Relaxed structures from a DFT study of HfF4 adsorbed on Si(100)-(2×1), with one OH and one H on each dimer, and every OH on the same side of the row

They can include metastable forms and reference structures, such as a clean host or a free molecule. Learned potentials proposed many of the starting structures, and made any amorphous part.

A slab (F4H24HfO4Si56), relaxed in r2SCAN+rVV10 with the first 32 atoms held:
89
Lattice="10.8715 0 0 0 10.8715 0 0 0 32" pbc="T T F"
H 0.806 0.806 5.006
H 6.239 0.804 5
H 1.912 1.912 5.006
H 7.35 1.914 5
H 3.524 3.524 5.006
H 8.957 3.522 5
H 4.63 4.63 5.006
H 10.068 4.632 5
H 0.804 6.239 5
H 6.242 6.242 5.006
H 7.348 7.348 5.006
H 1.914 7.35 5
H 3.522 8.957 5
H 8.959 8.959 5.006
H 4.632 10.068 5
H 10.066 10.066 5.006
Si 0 0 5.928
Si 5.436 0 5.928
Si 2.718 2.718 5.928
Si 8.154 2.718 5.928
Si 0 5.436 5.928
Si 5.436 5.436 5.928
Si 2.718 8.154 5.928
Si 8.154 8.154 5.928
Si 4.077 1.359 7.287
Si 9.513 1.359 7.287
Si 1.359 4.077 7.287
Si 6.795 4.077 7.287
Si 4.077 6.795 7.287
Si 9.513 6.795 7.287
Si 1.359 9.513 7.287
Si 6.795 9.513 7.287
Si 8.131 0.021 8.645
Si 5.457 2.692 8.643
Si 10.852 2.74 8.645
Si 8.185 5.41 8.641
Si 2.695 5.457 8.643
Si 0.018 8.133 8.646
Si 5.414 8.177 8.64
Si 2.735 10.859 8.647
Si 1.352 1.365 9.938
Si 4.072 4.07 9.92
Si 6.804 6.795 9.907
Si 9.512 9.518 9.929
Si 6.795 1.357 10.082
Si 9.521 4.075 10.084
Si 1.357 6.794 10.077
Si 4.073 9.513 10.07
Si 5.459 5.42 11.212
Si 8.158 8.142 11.242
Si 2.718 2.722 11.264
Si 0.009 10.859 11.257
Si 8.17 2.704 11.477
Si 0.01 5.433 11.489
Si 2.712 8.16 11.464
Si 5.431 10.866 11.474
Si 9.587 1.279 12.741
Si 4 1.41 12.734
Si 6.742 4.139 12.708
Si 4.155 6.719 12.666
Si 9.453 6.867 12.731
Si 6.863 9.439 12.723
Si 1.295 9.569 12.744
Si 1.426 4.01 12.774
Si 4.962 3.196 13.92
Si 3.292 4.928 13.904
Si 7.662 5.926 13.933
Si 5.938 7.614 13.898
Si 2.221 0.478 13.967
Si 0.517 2.185 13.983
Si 10.377 8.652 13.957
Si 8.65 10.344 13.957
F 2.714 7.995 14.767
H 5.304 2.878 15.341
H 8.005 5.566 15.343
H 2.598 0.124 15.366
H 10.719 8.284 15.361
O 3.083 5.455 15.522
O 5.371 7.96 15.469
O 8.073 10.675 15.482
O 0.152 2.498 15.574
H 10.566 3.318 15.778
H 5.912 8.558 16.003
H 8.688 0.193 16.111
H 3.389 4.829 16.192
Hf 3.325 7.535 16.578
F 3.835 9.213 17.333
F 1.615 7.334 17.384
F 4.379 6.278 17.604

A slab (F4H24HfO4Si56), relaxed in r2SCAN+rVV10 with the first 32 atoms held:
89
Lattice="10.8715 0 0 0 10.8715 0 0 0 32" pbc="T T F"
H 0.806 0.806 5.006
H 6.239 0.804 5
H 1.912 1.912 5.006
H 7.35 1.914 5
H 3.524 3.524 5.006
H 8.957 3.522 5
H 4.63 4.63 5.006
H 10.068 4.632 5
H 0.804 6.239 5
H 6.242 6.242 5.006
H 7.348 7.348 5.006
H 1.914 7.35 5
H 3.522 8.957 5
H 8.959 8.959 5.006
H 4.632 10.068 5
H 10.066 10.066 5.006
Si 0 0 5.928
Si 5.436 0 5.928
Si 2.718 2.718 5.928
Si 8.154 2.718 5.928
Si 0 5.436 5.928
Si 5.436 5.436 5.928
Si 2.718 8.154 5.928
Si 8.154 8.154 5.928
Si 4.077 1.359 7.287
Si 9.513 1.359 7.287
Si 1.359 4.077 7.287
Si 6.795 4.077 7.287
Si 4.077 6.795 7.287
Si 9.513 6.795 7.287
Si 1.359 9.513 7.287
Si 6.795 9.513 7.287
Si 8.134 0.024 8.645
Si 5.467 2.695 8.641
Si 10.848 2.74 8.645
Si 8.171 5.412 8.644
Si 2.696 5.459 8.64
Si 0.02 8.141 8.646
Si 5.413 8.175 8.644
Si 2.735 10.847 8.645
Si 1.35 1.352 9.925
Si 4.087 4.08 9.909
Si 6.791 6.794 9.925
Si 9.51 9.521 9.933
Si 6.806 1.364 10.083
Si 9.509 4.075 10.079
Si 1.355 6.795 10.071
Si 4.075 9.511 10.079
Si 2.743 2.701 11.212
Si 5.438 5.428 11.249
Si 8.172 8.131 11.239
Si 10.865 0.007 11.273
Si 8.162 2.72 11.498
Si 10.864 5.442 11.465
Si 2.713 8.147 11.475
Si 5.449 10.865 11.466
Si 4.029 1.424 12.709
Si 1.436 3.999 12.662
Si 6.732 4.154 12.741
Si 4.143 6.726 12.734
Si 9.446 6.851 12.745
Si 6.867 9.423 12.699
Si 1.281 9.561 12.733
Si 9.57 1.292 12.792
Si 2.249 0.473 13.913
Si 0.581 2.204 13.902
Si 4.943 3.209 13.944
Si 3.215 4.894 13.899
Si 7.652 5.945 13.963
Si 5.935 7.65 13.953
Si 10.367 8.64 13.96
Si 8.63 10.329 13.964
F 10.834 5.251 14.782
H 2.583 0.163 15.339
H 5.277 2.852 15.354
H 7.997 5.58 15.367
H 10.738 8.284 15.362
O 0.396 2.711 15.534
O 2.632 5.237 15.467
O 5.396 8.057 15.469
O 8.007 10.629 15.479
H 3.188 5.801 16.021
H 5.96 8.644 15.983
H 8.56 0.21 16.121
H 0.848 2.146 16.177
Hf 0.596 4.798 16.583
F 1.086 6.479 17.344
F 9.775 4.559 17.413
F 1.685 3.547 17.589
